Relaxed structures from a DFT study of these cases:
- Nb (Im-3m)
- pseudomorphic Nb on Ir(111)

They can include metastable forms and reference structures, such as a clean host or a free molecule. Learned potentials proposed many of the starting structures, and made any amorphous part.

Whole layers (Ir8Nb), relaxed in r2SCAN+rVV10 with the first 2 atoms held:
9
Lattice="2.7111 0 0 1.3555 2.3478 0 0 0 37.5" pbc="T T F"
Ir 1.355 0.783 2
Ir 2.711 1.565 4.214
Ir 0.002 0.001 6.407
Ir 1.359 0.785 8.628
Ir 2.716 1.568 10.845
Ir 0.006 0.004 13.056
Ir 1.363 0.787 15.254
Ir 2.719 1.57 17.529
Nb 0.008 0.004 19.803

Whole layers (Ir8Nb, net moment 0.2 μB), relaxed in r2SCAN+rVV10 with the first 2 atoms held:
9
Lattice="2.7111 0 0 1.3555 2.3478 0 0 0 37.5" pbc="T T F"
Ir 1.355 0.783 2
Ir 2.711 1.565 4.214
Ir 0 0 6.408
Ir 1.355 0.783 8.63
Ir 2.711 1.565 10.844
Ir 0 0 13.058
Ir 1.355 0.783 15.257
Ir 2.711 1.565 17.525
Nb 1.356 0.783 19.78

Whole layers (Ir8Nb), relaxed in PBEsol with the first 2 atoms held:
9
Lattice="2.7085 0 0 1.3542 2.3456 0 0 0 37.4648" pbc="T T F"
Ir 1.354 0.782 1.998
Ir 2.708 1.564 4.21
Ir 0 0 6.402
Ir 1.354 0.782 8.622
Ir 2.708 1.564 10.833
Ir 0 0 13.045
Ir 1.354 0.782 15.243
Ir 2.708 1.564 17.507
Nb 1.354 0.782 19.75

Whole layers (Ir8Nb), relaxed in rev-vdW-DF2 with the first 2 atoms held:
9
Lattice="2.7288 0 0 1.3644 2.3632 0 0 0 37.7456" pbc="T T F"
Ir 1.364 0.788 2.013
Ir 2.729 1.575 4.241
Ir 0 0 6.449
Ir 1.364 0.788 8.685
Ir 2.729 1.576 10.913
Ir 0 0 13.142
Ir 1.364 0.788 15.356
Ir 2.729 1.576 17.641
Nb 1.364 0.788 19.895

Whole layers (Ir8Nb), relaxed in RPBE with the first 2 atoms held:
9
Lattice="2.7481 0 0 1.374 2.3799 0 0 0 38.0126" pbc="T T F"
Ir 1.374 0.793 2.027
Ir 2.748 1.587 4.271
Ir 2.747 0 6.493
Ir 1.372 0.794 8.746
Ir 2.745 1.587 10.989
Ir 2.745 0.001 13.233
Ir 1.37 0.794 15.461
Ir 2.744 1.587 17.765
Nb 1.37 0.794 20.035

Whole layers (Ir8Nb2), relaxed in r2SCAN+rVV10 with the first 2 atoms held:
10
Lattice="2.7111 0 0 1.3555 2.3478 0 0 0 37.5" pbc="T T F"
Ir 1.355 0.783 2
Ir 2.711 1.565 4.214
Ir 1.355 2.347 6.407
Ir 1.355 0.781 8.629
Ir 2.711 1.563 10.844
Ir 1.356 2.345 13.054
Ir 1.356 0.779 15.258
Ir 2.712 1.562 17.518
Nb 1.356 0.779 19.8
Nb 2.712 1.561 22.447

Whole layers (Ir8Nb2, net moment 0.1 μB), relaxed in r2SCAN+rVV10 with the first 2 atoms held:
10
Lattice="2.7111 0 0 1.3555 2.3478 0 0 0 37.5" pbc="T T F"
Ir 1.355 0.783 2
Ir 2.711 1.565 4.214
Ir 0 0 6.407
Ir 1.355 0.782 8.629
Ir 2.711 1.565 10.844
Ir 0 0 13.053
Ir 1.355 0.782 15.257
Ir 2.711 1.565 17.512
Nb 1.355 0.782 19.809
Nb 1.356 2.347 22.463

Whole layers (Ir8Nb2), relaxed in r2SCAN+rVV10 with the first 2 atoms held:
10
Lattice="2.7111 0 0 1.3555 2.3478 0 0 0 37.5" pbc="T T F"
Ir 1.355 0.783 2
Ir 2.711 1.565 4.214
Ir 2.709 0.003 6.407
Ir 1.351 0.789 8.629
Ir 2.705 1.575 10.844
Ir 2.703 0.012 13.054
Ir 1.345 0.795 15.258
Ir 2.687 1.571 17.521
Nb 1.35 0.801 19.801
Nb 3.276 1.915 22.383

Whole layers (Ir8Nb2), relaxed in PBEsol with the first 2 atoms held:
10
Lattice="2.7085 0 0 1.3542 2.3456 0 0 0 37.4648" pbc="T T F"
Ir 1.354 0.782 1.998
Ir 2.708 1.564 4.21
Ir 0 0 6.402
Ir 1.354 0.782 8.621
Ir 2.709 1.564 10.834
Ir 0.001 0 13.042
Ir 1.353 0.781 15.245
Ir 2.695 1.556 17.502
Nb 1.362 0.786 19.773
Nb 3.277 1.891 22.334

Whole layers (Ir8Nb2), relaxed in rev-vdW-DF2 with the first 2 atoms held:
10
Lattice="2.7288 0 0 1.3644 2.3632 0 0 0 37.7456" pbc="T T F"
Ir 1.364 0.788 2.013
Ir 2.729 1.575 4.241
Ir 1.365 2.362 6.449
Ir 1.366 0.786 8.685
Ir 2.732 1.573 10.915
Ir 1.367 2.36 13.139
Ir 1.365 0.783 15.358
Ir 2.717 1.563 17.637
Nb 1.373 0.786 19.918
Nb 3.314 1.905 22.488

Whole layers (Ir8Nb2), relaxed in RPBE with the first 2 atoms held:
10
Lattice="2.7481 0 0 1.374 2.3799 0 0 0 38.0126" pbc="T T F"
Ir 1.374 0.793 2.027
Ir 2.748 1.587 4.271
Ir 1.375 2.379 6.493
Ir 1.376 0.792 8.746
Ir 2.751 1.585 10.992
Ir 1.377 2.378 13.232
Ir 1.376 0.79 15.466
Ir 2.737 1.575 17.763
Nb 1.383 0.792 20.062
Nb 3.34 1.925 22.659

Whole layers (Ir8Nb3), relaxed in r2SCAN+rVV10 with the first 2 atoms held:
11
Lattice="2.7111 0 0 1.3555 2.3478 0 0 0 37.5" pbc="T T F"
Ir 1.355 0.783 2
Ir 2.711 1.565 4.214
Ir 2.709 0 6.408
Ir 1.351 0.782 8.629
Ir 2.705 1.565 10.844
Ir 2.702 0 13.055
Ir 1.346 0.782 15.26
Ir 2.71 1.558 17.519
Nb 1.351 0.777 19.801
Nb 2.107 1.903 22.429
Nb 1.471 0.703 25.013

Whole layers (Ir8Nb3), relaxed in r2SCAN+rVV10 with the first 2 atoms held:
11
Lattice="2.7111 0 0 1.3555 2.3478 0 0 0 37.5" pbc="T T F"
Ir 1.355 0.783 2
Ir 2.711 1.565 4.214
Ir 2.711 0.002 6.407
Ir 1.355 0.787 8.629
Ir 2.711 1.571 10.843
Ir 2.711 0.007 13.053
Ir 1.355 0.79 15.258
Ir 2.711 1.573 17.516
Nb 1.355 0.791 19.799
Nb 2.712 1.575 22.497
Nb 1.357 0.793 25.15

Whole layers (Ir8Nb3), relaxed in r2SCAN+rVV10 with the first 2 atoms held:
11
Lattice="2.7111 0 0 1.3555 2.3478 0 0 0 37.5" pbc="T T F"
Ir 1.355 0.783 2
Ir 2.711 1.565 4.214
Ir 0.002 0 6.408
Ir 1.359 0.783 8.629
Ir 2.716 1.566 10.844
Ir 0.007 0.002 13.054
Ir 1.362 0.784 15.259
Ir 2.714 1.563 17.517
Nb 1.367 0.784 19.803
Nb 3.324 1.92 22.442
Nb 2.638 0.78 25.039

Whole layers (Ir8Nb3), relaxed in r2SCAN+rVV10 with the first 2 atoms held:
11
Lattice="2.7111 0 0 1.3555 2.3478 0 0 0 37.5" pbc="T T F"
Ir 1.355 0.783 2
Ir 2.711 1.565 4.214
Ir 2.709 0 6.408
Ir 1.352 0.784 8.629
Ir 2.705 1.567 10.844
Ir 2.705 0.001 13.054
Ir 1.346 0.784 15.259
Ir 2.695 1.564 17.517
Nb 1.344 0.787 19.803
Nb 3.299 1.91 22.442
Nb 1.968 1.884 25.039

Whole layers (Ir8Nb3), relaxed in PBEsol with the first 2 atoms held:
11
Lattice="2.7085 0 0 1.3542 2.3456 0 0 0 37.4648" pbc="T T F"
Ir 1.354 0.782 1.998
Ir 2.708 1.564 4.21
Ir 0.001 0 6.402
Ir 1.356 0.782 8.621
Ir 2.711 1.564 10.834
Ir 0.002 0.001 13.042
Ir 1.357 0.782 15.246
Ir 2.723 1.558 17.5
Nb 1.366 0.779 19.773
Nb 2.15 1.891 22.384
Nb 1.529 0.69 24.938

Whole layers (Ir8Nb3), relaxed in rev-vdW-DF2 with the first 2 atoms held:
11
Lattice="2.7288 0 0 1.3644 2.3632 0 0 0 37.7456" pbc="T T F"
Ir 1.364 0.788 2.013
Ir 2.729 1.575 4.241
Ir 0 0 6.449
Ir 1.364 0.788 8.685
Ir 2.729 1.576 10.914
Ir 2.728 0.001 13.139
Ir 1.364 0.788 15.358
Ir 2.739 1.569 17.634
Nb 1.372 0.783 19.917
Nb 2.144 1.913 22.538
Nb 1.511 0.703 25.106

Whole layers (Ir8Nb3), relaxed in RPBE with the first 2 atoms held:
11
Lattice="2.7481 0 0 1.374 2.3799 0 0 0 38.0126" pbc="T T F"
Ir 1.374 0.793 2.027
Ir 2.748 1.587 4.271
Ir 2.747 0.002 6.493
Ir 1.372 0.797 8.745
Ir 2.745 1.592 10.99
Ir 2.743 0.007 13.23
Ir 1.369 0.801 15.465
Ir 2.753 1.589 17.759
Nb 1.375 0.798 20.06
Nb 2.145 1.938 22.712
Nb 1.502 0.723 25.309

Whole layers (Ir8Nb), relaxed in r2SCAN+rVV10 with the first 2 atoms held:
9
Lattice="2.7111 0 0 1.3555 2.3478 0 0 0 37.5" pbc="T T F"
Ir 1.355 0.783 2
Ir 2.711 1.565 4.214
Ir 0.002 0.001 6.408
Ir 1.359 0.785 8.632
Ir 2.716 1.568 10.845
Ir 0.005 0.003 13.046
Ir 1.361 0.786 15.31
Nb 2.717 1.568 17.651
Ir 0.006 0.003 19.874

Whole layers (Ir8Nb), relaxed in r2SCAN+rVV10 with the first 2 atoms held:
9
Lattice="2.7111 0 0 1.3555 2.3478 0 0 0 37.5" pbc="T T F"
Ir 1.355 0.783 2
Ir 2.711 1.565 4.214
Ir 2.711 0 6.407
Ir 1.355 0.782 8.631
Ir 2.71 1.565 10.844
Ir 4.066 2.347 13.04
Ir 1.354 0.782 15.313
Nb 2.711 1.565 17.631
Ir 1.356 0.783 19.831

Whole layers (Ir8Nb), relaxed in PBEsol with the first 2 atoms held:
9
Lattice="2.7085 0 0 1.3542 2.3456 0 0 0 37.4648" pbc="T T F"
Ir 1.354 0.782 1.998
Ir 2.708 1.564 4.21
Ir 0 0 6.401
Ir 1.354 0.782 8.621
Ir 2.708 1.563 10.832
Ir 4.062 2.345 13.028
Ir 1.353 0.781 15.293
Nb 2.707 1.563 17.607
Ir 1.353 0.781 19.795

Whole layers (Ir8Nb), relaxed in rev-vdW-DF2 with the first 2 atoms held:
9
Lattice="2.7288 0 0 1.3644 2.3632 0 0 0 37.7456" pbc="T T F"
Ir 1.364 0.788 2.013
Ir 2.729 1.575 4.241
Ir 0 0 6.449
Ir 1.365 0.788 8.687
Ir 2.73 1.576 10.914
Ir 0.002 0.001 13.125
Ir 1.367 0.789 15.415
Nb 2.731 1.577 17.736
Ir 1.367 0.789 19.937

Whole layers (Ir8Nb), relaxed in RPBE with the first 2 atoms held:
9
Lattice="2.7481 0 0 1.374 2.3799 0 0 0 38.0126" pbc="T T F"
Ir 1.374 0.793 2.027
Ir 2.748 1.587 4.271
Ir 0 0 6.493
Ir 1.374 0.793 8.747
Ir 2.748 1.586 10.991
Ir 1.374 2.38 13.217
Ir 1.373 0.793 15.525
Nb 2.747 1.586 17.866
Ir 1.373 0.793 20.082
